Relaxed surfaces of SeCa2P2Hf (P-3m1)

Miller indices refer to the conventional cell with roughly a = 4.0 Å, c = 9.9 Å. A slab's termination, or an adsorbate's site, needn't be the most stable one. Unless it was free, the lattice is the bulk crystal's, which may come from another functional.

A (01-12) slab (8 Ca, 4 Hf, 8 P and 4 Se atoms), relaxed in r2SCAN:
24
Lattice="3.9306 0 0 0 12.1578 0 0 0 23.7617" pbc="T T F"
Se 0 12.074 7.36
Ca 1.965 2.121 7.514
P 0 4.333 7.587
Ca 1.965 9.941 7.646
P 0 7.836 7.863
Hf 1.965 6.025 8.041
Ca 0 11.931 10.32
Se 1.965 1.877 10.391
Ca 0 3.99 10.483
P 1.965 6.15 10.541
Hf 0 8.011 10.513
P 1.965 9.796 10.568
P 0 8.08 13.194
Hf 1.965 9.865 13.249
P 0 11.726 13.221
Ca 1.965 1.729 13.278
Se 0 3.841 13.371
Ca 1.965 5.946 13.442
Hf 0 11.851 15.72
P 1.965 10.04 15.898
Ca 0 7.935 16.116
P 1.965 1.386 16.175
Ca 0 3.597 16.248
Se 1.965 5.802 16.402

A (01-12) slab with CO added as an adsorbate (1 C, 16 Ca, 8 Hf, 1 O, 16 P and 8 Se atoms), relaxed in r2SCAN with the first 24 atoms held:
50
Lattice="7.8612 0 0 0 12.1578 0 0 0 23.7617" pbc="T T F"
Se 0 12.074 6.11
Se 3.931 12.074 6.11
Ca 1.965 2.121 6.264
Ca 5.896 2.121 6.264
P 0 4.333 6.337
P 3.931 4.333 6.337
Ca 1.965 9.941 6.396
Ca 5.896 9.941 6.396
P 0 7.836 6.613
P 3.931 7.836 6.613
Hf 1.965 6.025 6.791
Hf 5.896 6.025 6.791
Se 1.965 1.877 9.141
Se 5.896 1.877 9.141
Ca 0 11.931 9.07
Ca 3.931 11.931 9.07
Ca 0 3.99 9.233
Ca 3.931 3.99 9.233
P 1.965 6.15 9.291
P 5.896 6.15 9.291
Hf 0 8.011 9.263
Hf 3.931 8.011 9.263
P 1.965 9.796 9.318
P 5.896 9.796 9.318
P 3.93 8.09 11.941
P 0 11.717 11.942
Ca 1.956 1.726 12.027
Ca 5.905 1.726 12.027
P 0 8.083 11.952
Hf 1.94 9.888 11.999
Hf 5.92 9.888 11.999
P 3.93 11.735 11.976
Se 0 3.846 12.125
Se 3.93 3.834 12.131
Ca 1.972 5.954 12.188
Ca 5.889 5.954 12.188
Hf 3.93 11.842 14.465
Hf 7.86 11.897 14.522
P 1.985 10.043 14.655
P 5.876 10.043 14.655
P 1.97 1.403 14.945
P 5.891 1.404 14.944
Ca 0 7.941 14.865
Ca 3.93 7.938 14.858
Ca 0 3.628 14.999
Ca 3.93 3.619 15.01
Se 1.964 5.811 15.155
Se 5.896 5.811 15.155
C 0.008 11.477 16.782
O 0.013 11.263 17.897

A (01-12) slab with CO added as an adsorbate (1 C, 16 Ca, 8 Hf, 1 O, 16 P and 8 Se atoms), relaxed in r2SCAN with the first 24 atoms held:
50
Lattice="7.8612 0 0 0 12.1578 0 0 0 23.7617" pbc="T T F"
Se 0 12.074 6.11
Se 3.931 12.074 6.11
Ca 1.965 2.121 6.264
Ca 5.896 2.121 6.264
P 0 4.333 6.337
P 3.931 4.333 6.337
Ca 1.965 9.941 6.396
Ca 5.896 9.941 6.396
P 0 7.836 6.613
P 3.931 7.836 6.613
Hf 1.965 6.025 6.791
Hf 5.896 6.025 6.791
Se 1.965 1.877 9.141
Se 5.896 1.877 9.141
Ca 0 11.931 9.07
Ca 3.931 11.931 9.07
Ca 0 3.99 9.233
Ca 3.931 3.99 9.233
P 1.965 6.15 9.291
P 5.896 6.15 9.291
Hf 0 8.011 9.263
Hf 3.931 8.011 9.263
P 1.965 9.796 9.318
P 5.896 9.796 9.318
P 0 8.077 11.942
P 3.931 8.077 11.941
Ca 1.963 1.73 12.03
Ca 5.899 1.73 12.03
Hf 1.966 9.861 11.996
Hf 5.896 9.861 11.996
P 0 11.724 11.968
P 3.931 11.725 11.971
Se 0 3.84 12.12
Se 3.931 3.838 12.123
Ca 1.964 5.941 12.193
Ca 5.897 5.941 12.193
Hf 0.001 11.845 14.464
Hf 3.931 11.843 14.469
P 1.965 10.035 14.646
P 5.898 10.035 14.646
P 1.969 1.375 14.93
P 5.894 1.375 14.93
Ca 0.001 7.932 14.864
Ca 3.931 7.935 14.863
Ca 0.001 3.609 15.03
Ca 3.931 3.6 14.998
Se 1.972 5.809 15.151
Se 5.891 5.81 15.151
C 0.008 2.599 17.483
O 0.013 2.025 18.454
